Relaxed structures from a DFT study of an O vacancy near the interface of monoclinic HfO2(001) on amorphous SiO2

They can include metastable forms and reference structures, such as a clean host or a free molecule. Learned potentials proposed many of the starting structures, and made any amorphous part.

A periodic cell (Hf100O355Si78), relaxed in HSE06:
533
Lattice="11.5873 11.5557 0 -11.3424 11.5557 0 0 0 26.6217" pbc="T T T"
O -0.961 1.832 0.115
O 0.53 4.083 0.058
O 2.88 8.646 0.092
O -3.522 8.838 0.106
O 7.944 8.838 0.109
O -8.008 11.327 0.099
O 3.457 11.328 0.096
O -0.841 13.388 0.11
O 0.653 15.64 0.058
O 3.004 20.204 0.095
O 1.183 6.738 0.215
O 1.305 18.297 0.216
O -5.185 15.71 0.311
O 6.284 15.71 0.316
O -1.829 5.299 0.526
O 0.592 9.31 0.514
O -8.559 13.858 0.512
O 2.907 13.857 0.517
O -1.704 16.856 0.529
O 0.715 20.869 0.516
O -3.884 11.818 0.62
O 7.582 11.819 0.623
Hf -5.773 11.408 0.678
Hf 5.693 11.41 0.681
O -6.009 7.022 0.76
O 5.458 7.022 0.76
Hf 3.549 6.786 0.951
Hf -1.464 9.018 0.975
Hf 3.67 18.343 0.952
Hf -1.341 20.575 0.978
Hf 0.789 2.236 1.23
Hf 0.91 13.792 1.226
Hf -3.704 4.49 1.256
Hf -3.585 16.048 1.252
Hf -2.217 12.349 1.409
Hf 9.249 12.348 1.413
Hf -6.616 14.751 1.391
Hf 4.851 14.753 1.395
Hf 0.13 5.59 1.588
Hf -9.055 10.102 1.559
Hf 2.409 10.102 1.554
Hf 0.254 17.147 1.589
Hf -4.643 7.997 1.678
Hf 6.824 7.997 1.68
O 3.62 4.907 1.764
O -10.136 11.879 1.794
O 1.32 11.874 1.782
O -3.029 14.246 1.816
O 8.439 14.245 1.823
O 3.741 16.463 1.764
O -5.611 9.736 1.889
O 5.856 9.736 1.89
O -0.834 7.356 2.008
O -0.71 18.913 2.01
O -1.336 10.694 2.4
O 10.131 10.695 2.404
O -5.872 13.01 2.362
O 5.594 13.009 2.366
O 0.908 3.781 2.547
O -3.72 6.171 2.467
O 1.033 15.336 2.546
O -3.596 17.727 2.466
O -8.179 8.36 2.571
O 3.286 8.36 2.569
O -0.637 1.747 2.749
O -2.847 8.671 2.72
O 8.619 8.672 2.723
O -0.518 13.305 2.741
O 1.676 6.272 2.827
O -7.608 10.964 2.792
O 3.857 10.965 2.788
O -5.039 15.578 2.828
O 6.429 15.577 2.832
O 1.8 17.832 2.828
O -1.139 5.118 3.231
O -7.81 14.405 3.221
O 3.667 14.413 3.229
O -1.012 16.678 3.233
O 1.249 9.741 3.271
O -3.198 12.117 3.283
O 8.268 12.116 3.287
O 1.372 21.295 3.275
O -5.576 7.585 3.492
O 5.889 7.585 3.493
Hf 2.623 4.62 3.697
Hf -1.969 6.972 3.712
Hf 4.839 9.354 3.749
Hf -11.122 11.559 3.664
Hf 0.34 11.56 3.655
Hf -4.196 13.85 3.688
Hf 7.271 13.85 3.694
Hf 2.745 16.178 3.698
Hf -1.843 18.53 3.715
Hf -6.626 9.352 3.751
Hf -7.371 12.613 4.034
Hf 4.095 12.613 4.033
Hf 1.771 7.935 4.132
Hf -2.797 10.304 4.098
Hf 8.67 10.305 4.104
Hf 1.894 19.493 4.139
Hf -0.604 3.356 4.163
Hf -5.147 5.693 4.179
Hf -0.482 14.912 4.159
Hf -5.025 17.249 4.178
O -9.399 12.322 4.444
O 2.061 12.349 4.413
O -2.605 3.038 4.516
O 4.324 5.389 4.484
O -4.808 10.034 4.459
O 6.659 10.035 4.461
O -2.485 14.598 4.508
O 4.446 16.947 4.483
O -0.237 7.56 4.569
O -0.111 19.124 4.572
O -0.918 10.559 5.047
O -5.482 12.876 5.03
O 5.986 12.877 5.038
O 1.309 3.641 5.104
O -3.246 5.935 5.12
O 10.55 10.559 5.051
O 1.43 15.198 5.104
O -3.124 17.492 5.119
O -7.82 8.256 5.162
O 3.645 8.255 5.16
O -0.186 13.027 5.338
O -0.299 1.471 5.352
O 2.071 6.081 5.415
O -2.508 8.389 5.373
O -7.081 10.724 5.357
O 4.383 10.726 5.351
O -4.735 15.336 5.385
O 6.732 15.338 5.391
O 2.192 17.637 5.418
O -2.385 19.945 5.375
O 1.365 8.976 5.918
O -3.182 11.304 5.92
O 8.287 11.306 5.927
O -7.745 13.622 5.892
O 3.72 13.606 5.902
O 1.492 20.547 5.935
O -0.965 4.392 5.958
O -5.507 6.598 6.05
O 5.959 6.597 6.05
O -0.844 15.942 5.958
Hf 1.604 1.748 6.3
Hf -0.609 8.625 6.343
Hf -5.177 10.966 6.296
Hf 6.288 10.966 6.297
Hf 1.719 13.297 6.286
Hf -2.86 15.613 6.346
Hf -2.979 4.057 6.351
Hf 3.932 6.362 6.378
Hf 4.054 17.913 6.376
Hf -0.487 20.184 6.351
Hf 3.11 9.659 6.746
Hf -1.437 11.979 6.712
Hf 10.037 11.972 6.725
Hf -6.024 14.311 6.716
Hf 5.443 14.31 6.72
Hf 0.774 5.076 6.787
Hf -3.762 7.35 6.792
Hf -8.347 9.66 6.756
Hf 0.896 16.623 6.79
Hf -3.64 18.907 6.792
O 2.139 11.449 7.043
O 4.37 4.538 7.146
O -4.748 9.127 7.103
O 6.719 9.127 7.102
O -9.258 11.483 7.121
O -2.375 13.793 7.133
O 9.106 13.797 7.143
O 4.492 16.091 7.145
O -0.147 6.863 7.241
O -0.022 18.416 7.239
O -0.588 10.282 7.644
O -5.139 12.611 7.645
O -0.464 21.833 7.649
O 1.649 3.37 7.71
O 6.334 12.609 7.66
O 1.773 14.911 7.714
O -2.892 5.658 7.77
O -7.468 7.959 7.762
O 4.003 7.963 7.767
O -2.773 17.21 7.769
O -6.68 10.515 7.939
O 4.79 10.522 7.931
O 0.225 12.845 7.948
O 0.124 1.286 7.962
O 2.451 5.922 8.039
O -2.111 8.194 8.034
O -4.325 15.18 7.99
O 7.148 15.18 7.996
O 2.573 17.469 8.041
O -1.986 19.746 8.034
O 2.008 9.304 8.505
O -2.526 11.634 8.513
O 8.949 11.639 8.52
O -7.087 13.974 8.532
O 4.402 13.987 8.537
O 2.169 20.89 8.543
O -0.31 4.711 8.618
O -0.191 16.26 8.614
O -4.8 7.032 8.676
O 6.668 7.036 8.678
Hf -5.795 8.804 8.938
Hf 5.676 8.811 8.94
Hf -10.31 11.145 8.918
Hf 1.089 11.115 8.875
Hf -3.444 13.423 8.897
Hf 8.04 13.428 8.905
Hf 3.321 4.215 8.971
Hf 3.446 15.761 8.976
Hf -1.234 6.514 9.071
Hf -1.114 18.065 9.066
Hf -6.683 12.144 9.28
Hf 4.828 12.154 9.286
Hf 0.165 2.902 9.371
Hf -4.363 5.206 9.438
Hf -2.09 9.833 9.358
Hf 9.396 9.837 9.355
Hf 0.277 14.449 9.374
Hf -4.245 16.761 9.433
Hf 2.491 7.559 9.455
Hf 2.61 19.102 9.455
O -4.074 9.526 9.733
O 7.401 9.539 9.726
O 2.83 11.812 9.667
O -1.815 2.427 9.876
O 0.528 7.103 9.928
O -1.712 13.987 9.866
O 5.219 16.446 9.865
O -6.25 16.45 9.856
O 0.648 18.649 9.919
O -0.213 10.136 10.2
O -4.782 12.4 10.242
O -0.071 21.698 10.198
O 2.017 3.204 10.304
O 6.712 12.401 10.254
O 2.139 14.737 10.306
O -2.501 5.375 10.394
O -7.042 7.739 10.381
O 4.428 7.744 10.388
O -2.384 16.926 10.394
O 0.512 0.965 10.534
O -6.327 10.23 10.5
O 5.145 10.232 10.511
O 0.587 12.547 10.546
O -4.014 14.842 10.523
O 7.467 14.845 10.532
O 2.836 5.614 10.633
O 2.956 17.157 10.638
O -1.773 7.914 10.733
O -1.647 19.462 10.728
O -7.054 13.143 11.045
O 2.111 8.837 11.106
O -2.504 10.954 11.133
O 8.979 10.95 11.136
O 4.44 13.18 11.065
O 2.218 20.349 11.115
O -0.211 3.864 11.255
O -0.096 15.423 11.25
O -4.75 6.122 11.515
Hf -9.019 12.78 11.52
Hf 2.443 12.767 11.524
O -4.628 17.674 11.51
Hf -2.244 3.618 11.589
Hf 4.709 5.931 11.62
Hf -4.411 10.453 11.599
Hf 7.071 10.456 11.6
Hf -2.134 15.174 11.579
Hf 4.831 17.477 11.628
Hf 0.115 8.251 11.713
Hf 0.231 19.785 11.713
Hf -0.715 11.533 11.828
Hf 10.77 11.517 11.829
Hf -5.228 13.745 11.778
Hf 6.253 13.754 11.794
Hf -7.628 9.467 11.868
Hf 3.855 9.471 11.896
Hf 1.55 4.606 12.028
Hf 1.671 16.144 12.035
O -8.505 11.121 12.29
O 3.022 11.143 12.346
Hf -3.056 7.032 12.387
O -3.949 8.761 12.383
O 7.529 8.756 12.375
Hf -2.936 18.58 12.389
O -6.34 15.413 12.461
O 5.133 15.413 12.49
O 1.466 6.875 12.575
O 1.573 18.402 12.581
O -0.458 9.838 12.706
O -0.337 21.374 12.705
O 2.539 2.917 12.839
O -1.721 13.2 12.792
O 9.754 13.204 12.785
O 2.665 14.445 12.845
O -4.155 12.22 12.871
O 7.327 12.225 12.876
O -7.47 7.709 12.98
O 4.007 7.714 12.995
O -3.749 14.615 13.026
O 7.736 14.624 13.042
O -2.119 4.946 13.081
O -6.045 10.522 13.068
O 5.458 10.508 13.082
O 0.805 12.206 13.149
O -2.005 16.479 13.088
O -0.982 7.07 13.176
O -10.684 12.209 13.172
O -0.868 18.604 13.178
O 3.296 5.396 13.269
O 3.412 16.943 13.273
Si -7.35 14.686 13.531
Si 4.12 14.662 13.541
Si 2.722 6.886 13.589
O -6.578 13.168 13.574
O 4.903 13.156 13.597
Si -3.111 13.254 13.634
Si 8.372 13.257 13.641
Si 2.837 18.435 13.584
O 0.468 4.782 13.65
O 0.583 16.309 13.654
Si -0.884 5.58 13.935
Si -0.766 17.113 13.937
Si -6.33 11.624 14.22
Si 5.156 11.608 14.231
O 1.596 9.819 14.264
O 1.707 21.386 14.274
O -3.391 6.926 14.365
O -3.285 18.465 14.365
Si -10.668 11.282 14.482
Si 0.819 11.278 14.462
O -7.434 15.084 15.048
O 2.308 7.407 15.065
O -0.682 11.013 15.062
O 10.758 11.001 15.068
O -7.579 11.097 15.051
O 3.923 11.054 15.072
O 4.015 15.067 15.056
O 2.429 18.968 15.057
O -3.159 13.229 15.257
O 8.32 13.234 15.264
O -5.231 11.814 15.374
O 6.258 11.806 15.382
O -1.065 5.37 15.533
Si 1.613 8.797 15.534
O -0.943 16.91 15.537
Si 1.738 20.357 15.536
O -2.5 9.099 15.565
O 8.966 9.073 15.563
O -9.868 11.957 15.742
O 1.632 11.96 15.709
Si -3.237 7.653 15.776
Si -3.125 19.19 15.776
O 0.07 8.64 15.959
Si -1.111 9.764 16.013
O 0.198 20.195 15.972
Si -0.998 21.305 16.02
Si -4.464 12.941 16.225
Si 7.012 12.942 16.23
Si -8.582 11.135 16.299
Si 2.896 11.126 16.297
O -4.695 7.849 16.421
O 6.764 7.845 16.424
O -5.344 14.299 16.438
O 6.12 14.294 16.435
Si -6.735 15.144 16.487
Si 4.726 15.135 16.489
O -8.996 9.598 16.671
O 2.454 9.599 16.675
O 4.774 5.162 16.785
O 4.891 16.711 16.781
O -2.435 6.878 16.982
O -2.328 18.409 16.982
Si -1.212 5.832 17.071
Si -1.096 17.374 17.074
O -1.227 10.312 17.51
O 10.216 10.294 17.517
O -7.816 14.526 17.503
O 3.652 14.521 17.514
O 0.154 6.545 17.564
O -7.94 11.883 17.563
O 3.526 11.879 17.564
O 0.264 18.096 17.567
O -6.893 7.705 17.654
O 4.572 7.712 17.667
O -4.143 12.325 17.682
O 7.329 12.332 17.691
Si -5.384 8.311 17.787
Si 6.084 8.314 17.793
Si 4.199 6.152 17.936
O -5.149 9.896 17.874
O 6.328 9.898 17.877
Si 4.316 17.704 17.929
O 2.621 5.994 18.128
O 2.737 17.553 18.12
O -1.45 4.667 18.214
O -1.327 16.21 18.22
Si 3.194 13.246 18.372
Si -8.268 13.254 18.368
O 1.503 1.722 18.699
Si -4.434 11.082 18.708
Si 7.034 11.087 18.715
O 1.62 13.266 18.699
Si 1.197 6.359 18.773
Si 1.315 17.915 18.771
Si -1.402 10.585 19.075
Si 10.06 10.584 19.08
O -4.816 7.69 19.186
O 6.655 7.693 19.191
O 4.972 5.664 19.265
O 5.086 17.219 19.261
O -2.999 10.695 19.368
O 8.466 10.705 19.384
O -0.602 11.93 19.446
O 10.87 11.929 19.43
O 1.316 7.711 19.628
O 1.434 19.268 19.625
Si -0.757 4.372 19.683
O 0.651 5.171 19.72
O -7.364 13.292 19.687
O 4.091 13.284 19.696
Si -0.632 15.924 19.689
O 0.775 16.727 19.721
Si 0.385 1.467 19.846
O -0.721 9.387 19.932
O -5.514 11.396 19.863
O 5.947 11.395 19.865
Si 0.508 13.019 19.853
O -0.599 20.948 19.941
O -0.452 2.828 19.996
O -0.322 14.382 20.006
Si -5.332 6.431 20.055
Si 6.14 6.433 20.06
O -4.095 5.447 20.319
O -3.965 17.006 20.324
Si 0.724 8.912 20.5
O -9.643 10.115 20.454
O 1.82 10.115 20.456
Si 0.847 20.469 20.501
Si -6.523 12.347 20.68
Si 4.939 12.343 20.686
O -1.679 4.861 20.921
O -1.552 16.415 20.928
O -10.16 12.548 21.195
O 1.309 12.546 21.201
Si -3.144 5.011 21.548
O -6.005 6.827 21.484
O 5.466 6.828 21.488
O -7.663 11.547 21.544
O -5.511 13.276 21.513
O 5.951 13.275 21.516
Si -9.266 11.232 21.579
Si 2.2 11.228 21.584
O 3.803 11.539 21.552
Si -3.017 16.566 21.554
O -6.116 15.756 21.992
O 5.346 15.756 21.993
O 0.552 8.472 22.053
O -3.594 15.148 22.148
O 7.868 15.148 22.145
O 0.68 20.028 22.055
Si -5.095 14.558 22.375
Si 6.368 14.559 22.375
Si 5.035 5.705 22.57
Si 5.155 17.261 22.568
O -3.174 6.191 22.681
O -3.049 17.744 22.689
O -9.743 10.604 23.017
O 1.72 10.599 23.02
O 3.543 5.829 23.109
O 3.663 17.385 23.11
Si 0.751 9.326 23.409
Si 0.876 20.886 23.41
O -5.464 5.844 23.854
O -5.284 14.028 23.902
O 6.182 14.032 23.904
O -5.34 17.397 23.857
Si -4.068 6.611 23.983
O -0.684 9.808 23.95
Si -3.945 18.164 23.989
O -0.559 21.368 23.95
O -4.342 8.173 24.248
O 7.122 8.17 24.253
O -1.201 12.25 24.335
O 10.26 12.252 24.34
O -0.223 2.977 24.426
O 1.709 4.672 24.365
O -0.104 14.536 24.424
O 1.832 16.226 24.366
O -3.178 10.41 24.495
O 8.288 10.408 24.496
Si 3.218 5.172 24.562
O 1.338 8.404 24.599
O -7.811 12.985 24.591
O 3.656 12.989 24.593
Si 3.34 16.729 24.564
O 1.463 19.966 24.601
O -0.752 5.493 24.762
Si -1.651 10.761 24.802
Si 9.814 10.761 24.804
O -0.629 17.052 24.764
Si -6.535 13.985 24.9
Si 4.932 13.988 24.903
O -7.201 15.443 24.928
O 4.266 15.446 24.933
Si 0.334 4.353 25.071
Si 0.456 15.909 25.07
Si -0.365 1.606 25.217
Si -0.243 13.163 25.213
O -3.313 6.03 25.297
Si -4.184 9.414 25.293
Si 7.281 9.413 25.296
O -3.191 17.585 25.304
O 3.447 6.213 25.715
O -5.513 10.2 25.715
O 5.953 10.2 25.717
O -10.208 12.625 25.683
O 1.258 12.632 25.681
O 3.568 17.771 25.715
Si -1.777 6.21 25.777
Si -1.654 17.767 25.78
O -1.317 7.715 26.013
Si -8.573 12.651 25.985
Si 2.893 12.653 25.986
O -1.194 19.272 26.015
Si 1.383 8.217 26.196
Si 1.506 19.776 26.198
O -1.489 10.759 26.419
O 9.977 10.758 26.421
O -6.132 13.385 26.37
O 5.334 13.388 26.374
